Relaxed crystal structures

YW2MoO8 (P2/c), relaxed in r2SCAN+U:
{"group": "P2/c", "cell": {"a": 5.288, "b": 5.681, "c": 10.953, "beta": 116.24}, "sites": [["Y", "2e", 0, 0.1771, 0.25], ["W", "4g", 0.2418, 0.3391, 0.9959], ["Mo", "2f", 0.5, 0.834, 0.25], ["O", "4g", 0.1699, 0.3991, 0.6131], ["O", "4g", 0.2487, 0.1208, 0.1239], ["O", "4g", 0.271, 0.1363, 0.8631], ["O", "4g", 0.3282, 0.3861, 0.4073]]}

WMoO6 (P21/c), relaxed in r2SCAN+U:
{"group": "P2_1/n", "cell": {"a": 7.279, "b": 7.562, "c": 7.78, "beta": 90.72}, "sites": [["W", "4e", 0.2522, 0.0253, 0.2858], ["Mo", "4e", 0.2459, 0.0377, 0.7842], ["O", "4e", -0.0017, 0.0369, 0.2144], ["O", "4e", 0.999, 0.4642, 0.2182], ["O", "4e", 0.2833, 0.2605, 0.2806], ["O", "4e", 0.2069, 0.2592, 0.7353], ["O", "4e", 0.2862, 0.0399, 0.0045], ["O", "4e", 0.2868, 0.4897, 0.9959]]}

Y8W11O46 (P2), relaxed in r2SCAN+U:
{"group": "P2", "cell": {"a": 7.603, "b": 11.356, "c": 11.372, "beta": 109.64}, "sites": [["Y", "2e", 0.3243, 0.378, 0.1563], ["Y", "2e", 0.8323, 0.8757, 0.1678], ["Y", "2e", 0.6588, 0.6265, 0.3395], ["Y", "2e", 0.1564, 0.1281, 0.3372], ["W", "1c", 0.5, 0.6249, 0], ["W", "1b", 0, 0.8573, 0.5], ["W", "1d", 0.5, 0.387, 0.5], ["W", "2e", 0.1542, 0.3958, 0.8077], ["W", "2e", 0.6585, 0.9018, 0.8034], ["W", "2e", 0.8591, 0.6125, 0.6927], ["W", "2e", 0.3574, 0.1107, 0.7008], ["O", "2e", 0.1358, 0.2192, 0.156], ["O", "2e", 0.6796, 0.5422, 0.9731], ["O", "2e", 0.8472, 0.9517, 0.5399], ["O", "2e", 0.3212, 0.4728, 0.5265], ["O", "2e", 0.6169, 0.7124, 0.1362], ["O", "2e", 0.852, 0.7915, 0.3521], ["O", "2e", 0.3819, 0.2995, 0.366], ["O", "2e", 0.2425, 0.3218, 0.9517], ["O", "2e", 0.7436, 0.852, 0.9619], ["O", "2e", 0.7908, 0.6932, 0.5478], ["O", "2e", 0.2671, 0.1722, 0.5488], ["O", "2e", 0.3724, 0.4609, 0.7958], ["O", "2e", 0.8818, 0.9593, 0.798], ["O", "2e", 0.6395, 0.549, 0.7001], ["O", "2e", 0.142, 0.0538, 0.7208], ["O", "2e", 0.0547, 0.2866, 0.695], ["O", "2e", 0.572, 0.7823, 0.7029], ["O", "2e", 0.9541, 0.7195, 0.8078], ["O", "2e", 0.4515, 0.2249, 0.806], ["O", "2e", 0.947, 0.4671, 0.8302], ["O", "2e", 0.4441, 0.9677, 0.8275], ["O", "2e", 0.0647, 0.5415, 0.6704], ["O", "2e", 0.5703, 0.0403, 0.6766]]}

Y5W6O26 (P-1), relaxed in r2SCAN+U:
{"group": "P-1", "cell": {"a": 6.766, "b": 6.711, "c": 25.332, "alpha": 92.77, "beta": 93.11, "gamma": 111.69}, "sites": [["Y", "2i", 0.3731, 0.6069, 0.2507], ["Y", "2i", 0.9144, 0.6843, 0.3281], ["Y", "2i", 0.2993, 0.0849, 0.177], ["Y", "2i", 0.4877, 0.2402, 0.4589], ["Y", "2i", 0.7592, 0.5114, 0.0398], ["W", "2i", 0.4336, 0.7269, 0.3929], ["W", "2i", 0.2788, 0.5735, 0.1069], ["W", "2i", 0.9803, 0.7617, 0.4785], ["W", "2i", 0.2365, 0.0179, 0.0227], ["W", "2i", 0.3713, 0.1549, 0.3077], ["W", "2i", 0.8444, 0.6069, 0.1892], ["O", "2i", 0.7359, 0.7448, 0.2532], ["O", "2i", 0.2416, 0.2582, 0.2486], ["O", "2i", 0.6991, 0.8059, 0.3763], ["O", "2i", 0.2007, 0.3065, 0.1248], ["O", "2i", 0.365, 0.4586, 0.4084], ["O", "2i", 0.5454, 0.6403, 0.0919], ["O", "2i", 0.4537, 0.8748, 0.4566], ["O", "2i", 0.1276, 0.5449, 0.043], ["O", "2i", 0.2626, 0.6824, 0.3303], ["O", "2i", 0.3102, 0.735, 0.1704], ["O", "2i", 0.0311, 0.6689, 0.4144], ["O", "2i", 0.323, 0.9621, 0.0871], ["O", "2i", 0.6974, 0.6021, 0.4818], ["O", "2i", 0.3973, 0.3025, 0.0195], ["O", "2i", 0.1427, 0.7032, 0.5265], ["O", "2i", 0.2973, 0.8586, 0.9744], ["O", "2i", 0.1217, 0.0523, 0.4663], ["O", "2i", 0.9462, 0.8769, 0.0335], ["O", "2i", 0.4878, 0.1069, 0.3721], ["O", "2i", 0.5694, 0.4413, 0.3112], ["O", "2i", 0.4357, 0.9895, 0.2588], ["O", "2i", 0.103, 0.0258, 0.3264], ["O", "2i", 0.9041, 0.5104, 0.1256], ["O", "2i", 0.5667, 0.426, 0.1874], ["O", "2i", 0.0008, 0.5466, 0.2409], ["O", "2i", 0.9504, 0.8884, 0.1778]]}

Y5W4Mo2O26 (P-1), relaxed in r2SCAN+U:
{"group": "P-1", "cell": {"a": 6.803, "b": 6.786, "c": 25.174, "alpha": 93.85, "beta": 93.73, "gamma": 112.19}, "sites": [["Y", "2i", 0.3707, 0.6099, 0.2505], ["Y", "2i", 0.9172, 0.692, 0.3284], ["Y", "2i", 0.2939, 0.0857, 0.1768], ["Y", "2i", 0.49, 0.2411, 0.4585], ["Y", "2i", 0.7583, 0.5106, 0.0397], ["Mo", "2i", 0.4421, 0.7159, 0.3934], ["Mo", "2i", 0.2839, 0.5644, 0.1072], ["W", "2i", 0.9768, 0.7613, 0.4787], ["W", "2i", 0.238, 0.0231, 0.0225], ["W", "2i", 0.3742, 0.1676, 0.308], ["W", "2i", 0.8354, 0.6081, 0.189], ["O", "2i", 0.7347, 0.7552, 0.2542], ["O", "2i", 0.2351, 0.2624, 0.249], ["O", "2i", 0.7084, 0.8124, 0.3799], ["O", "2i", 0.1913, 0.3008, 0.1234], ["O", "2i", 0.3623, 0.4509, 0.4073], ["O", "2i", 0.5488, 0.6379, 0.0935], ["O", "2i", 0.4476, 0.8724, 0.4544], ["O", "2i", 0.1301, 0.5515, 0.0448], ["O", "2i", 0.2717, 0.6935, 0.3323], ["O", "2i", 0.3029, 0.7323, 0.1685], ["O", "2i", 0.0123, 0.6565, 0.4144], ["O", "2i", 0.3354, 0.9888, 0.0875], ["O", "2i", 0.6938, 0.5997, 0.483], ["O", "2i", 0.3994, 0.3067, 0.0179], ["O", "2i", 0.1451, 0.7074, 0.5261], ["O", "2i", 0.2947, 0.8553, 0.9752], ["O", "2i", 0.1237, 0.0486, 0.4668], ["O", "2i", 0.9496, 0.8767, 0.0332], ["O", "2i", 0.5117, 0.1445, 0.3711], ["O", "2i", 0.5675, 0.4598, 0.3103], ["O", "2i", 0.4308, 0.997, 0.2582], ["O", "2i", 0.1121, 0.0312, 0.3283], ["O", "2i", 0.8788, 0.4924, 0.1263], ["O", "2i", 0.5538, 0.4345, 0.1888], ["O", "2i", -0.0022, 0.5566, 0.2415], ["O", "2i", 0.9476, 0.8838, 0.176]]}

Y3W3Mo2O20 (C2/c), relaxed in r2SCAN+U:
{"group": "C2/c", "cell": {"a": 7.634, "b": 11.388, "c": 18.042, "beta": 100.93}, "sites": [["Y", "4e", 0, 0.8896, 0.25], ["Y", "8f", 0.093, 0.376, 0.4487], ["W", "4e", 0, 0.4011, 0.25], ["W", "8f", 0.6082, 0.3944, 0.4684], ["Mo", "8f", 0.3012, 0.1323, 0.3451], ["O", "8f", 0.0173, 0.3069, 0.329], ["O", "8f", 0.7798, 0.4697, 0.236], ["O", "8f", 0.1004, 0.0517, 0.3273], ["O", "8f", 0.4908, 0.0365, 0.36], ["O", "8f", 0.292, 0.2069, 0.4327], ["O", "8f", 0.3203, 0.2298, 0.2721], ["O", "8f", 0.5799, 0.3316, 0.3771], ["O", "8f", 0.8379, 0.4536, 0.4764], ["O", "8f", 0.5982, 0.2803, 0.5323], ["O", "8f", 0.3778, 0.4608, 0.4551]]}

Y5W4Mo2O26 (P1), relaxed in r2SCAN+U:
{"group": "P1", "cell": {"a": 6.824, "b": 6.733, "c": 25.704, "alpha": 92.9, "beta": 94.45, "gamma": 112.75}, "sites": [["Y", "1a", 0.3802, 0.6178, 0.251], ["Y", "1a", 0.9444, 0.6763, 0.3309], ["Y", "1a", 0.3761, 0.0723, 0.1618], ["Y", "1a", 0.513, 0.2135, 0.4571], ["Y", "1a", 0.8029, 0.5296, 0.0229], ["Y", "1a", 0.6596, 0.3722, 0.7387], ["Y", "1a", 0.1286, 0.2997, 0.6698], ["Y", "1a", 0.7135, 0.9174, 0.8171], ["Y", "1a", 0.5404, 0.7333, 0.5389], ["Y", "1a", 0.2889, 0.494, 0.9422], ["Mo", "1a", 0.4672, 0.6841, 0.3912], ["Mo", "1a", 0.8631, 0.6382, 0.1945], ["Mo", "1a", 0.5923, 0.2362, 0.6017], ["Mo", "1a", 0.1895, 0.3763, 0.7992], ["W", "1a", 0.3566, 0.5684, 0.0991], ["W", "1a", 0.9998, 0.7306, 0.4749], ["W", "1a", 0.2907, 0.0311, 0.0159], ["W", "1a", 0.4079, 0.1596, 0.3094], ["W", "1a", 0.7884, 0.4422, 0.8828], ["W", "1a", 0.0487, 0.2108, 0.5171], ["W", "1a", 0.8164, 1.0048, 0.9683], ["W", "1a", 0.6622, 0.8306, 0.6867], ["O", "1a", 0.197, 0.2542, 0.2612], ["O", "1a", 0.2779, 0.2997, 0.2101], ["O", "1a", 0.7304, 0.79, 0.3748], ["O", "1a", 0.2785, 0.2967, 0.113], ["O", "1a", 0.3842, 0.4086, 0.3991], ["O", "1a", 0.6251, 0.6582, 0.0847], ["O", "1a", 0.4695, 0.8379, 0.4499], ["O", "1a", 0.1544, 0.5537, 0.0485], ["O", "1a", 0.2972, 0.6843, 0.3337], ["O", "1a", 0.3597, 0.7121, 0.1617], ["O", "1a", 0.0326, 0.6245, 0.4116], ["O", "1a", 0.4005, 0.9782, 0.0777], ["O", "1a", 0.7113, 0.5767, 0.4752], ["O", "1a", 0.4423, 0.3215, 0.0129], ["O", "1a", 0.1676, 0.6765, 0.522], ["O", "1a", 0.3373, 0.8632, 0.9687], ["O", "1a", 0.1436, 0.0183, 0.4616], ["O", "1a", 1.0053, 0.8993, 0.0271], ["O", "1a", 0.557, 0.1333, 0.3673], ["O", "1a", 0.5877, 0.4468, 0.3005], ["O", "1a", 0.4407, -0.0021, 0.2548], ["O", "1a", 0.145, 0.0149, 0.3298], ["O", "1a", 0.6994, 0.3792, 0.1638], ["O", "1a", 0.7212, 0.7596, 0.2295], ["O", "1a", 0.0317, 0.6004, 0.2469], ["O", "1a", 1.0242, 0.8222, 0.1543], ["O", "1a", 0.3162, 0.2783, 0.7469], ["O", "1a", 0.7585, 0.7235, 0.7484], ["O", "1a", 0.337, 0.1615, 0.6213], ["O", "1a", 0.841, 0.7046, 0.8653], ["O", "1a", 0.6595, 0.4984, 0.5825], ["O", "1a", 0.5273, 0.3713, 0.9043], ["O", "1a", 0.5648, 0.0916, 0.537], ["O", "1a", 0.9379, 0.4852, 0.9503], ["O", "1a", 0.7827, 0.3049, 0.661], ["O", "1a", 0.7022, 0.2653, 0.8196], ["O", "1a", 1.0231, 0.3078, 0.5808], ["O", "1a", 0.719, 0.052, 0.9056], ["O", "1a", 0.328, 0.3747, 0.5098], ["O", "1a", 0.652, 0.7194, 0.9718], ["O", "1a", 0.8757, 0.2679, 0.4716], ["O", "1a", 0.7576, 0.1653, 0.0157], ["O", "1a", 0.9061, 0.9184, 0.5286], ["O", "1a", 0.1034, 0.1345, 0.9576], ["O", "1a", 0.5643, 0.892, 0.6198], ["O", "1a", 0.4702, 0.5484, 0.6729], ["O", "1a", 0.5844, 0.9973, 0.7307], ["O", "1a", 0.9356, 0.9555, 0.6726], ["O", "1a", 0.0923, 0.4584, 0.8674], ["O", "1a", 0.4295, 0.6089, 0.8217], ["O", "1a", 1.0249, 0.4366, 0.75], ["O", "1a", 0.0627, 0.1112, 0.8189]]}

Y5W4Mo2O26 (P-1), relaxed in r2SCAN+U:
{"group": "P-1", "cell": {"a": 6.844, "b": 11.27, "c": 14.604, "alpha": 99.33, "beta": 82.36, "gamma": 77.35}, "sites": [["Y", "2i", 0.9647, 0.2209, 0.1903], ["Y", "2i", 0.2325, 0.0787, 0.4846], ["Y", "2i", 0.3642, 0.492, 0.6437], ["Y", "2i", 0.6639, 0.3626, 0.8925], ["Y", "2i", 0.8109, 0.7723, 0.06], ["Mo", "2i", 0.739, 0.0742, 0.9737], ["Mo", "2i", 0.3072, 0.7875, 0.5677], ["W", "2i", 0.9382, 0.4852, 0.1133], ["W", "2i", 0.0479, 0.9156, 0.2677], ["W", "2i", 0.1439, 0.3736, 0.3915], ["W", "2i", 0.4871, 0.1723, 0.6945], ["O", "2i", 0.5118, 0.5469, 0.9697], ["O", "2i", 0.1142, 0.3179, 0.0921], ["O", "2i", 0.9238, 0.139, 0.03], ["O", "2i", 0.8098, 0.9722, 0.8617], ["O", "2i", 0.5425, 0.2008, 0.9622], ["O", "2i", 0.6587, 0.9876, 0.0527], ["O", "2i", 0.0933, 0.5518, 0.1845], ["O", "2i", 0.9234, 0.4135, -0.022], ["O", "2i", 0.7104, 0.6157, 0.1185], ["O", "2i", 0.7768, 0.4241, 0.2033], ["O", "2i", 0.2423, 0.9767, 0.329], ["O", "2i", 0.0572, 0.8212, 0.149], ["O", "2i", 0.8803, 0.0622, 0.2706], ["O", "2i", 0.919, 0.8583, 0.3551], ["O", "2i", 0.3641, 0.4334, 0.3979], ["O", "2i", 0.1805, 0.2863, 0.2761], ["O", "2i", 0.9213, 0.4993, 0.4122], ["O", "2i", 0.1032, 0.2733, 0.4705], ["O", "2i", 0.5082, 0.8449, 0.6009], ["O", "2i", 0.4084, 0.6693, 0.4685], ["O", "2i", 0.1271, 0.905, 0.5302], ["O", "2i", 0.2196, 0.7032, 0.6545], ["O", "2i", 0.6839, 0.2386, 0.7473], ["O", "2i", 0.4882, 0.0889, 0.5745], ["O", "2i", 0.3361, 0.3176, 0.6863], ["O", "2i", 0.3506, 0.1234, 0.7848]]}
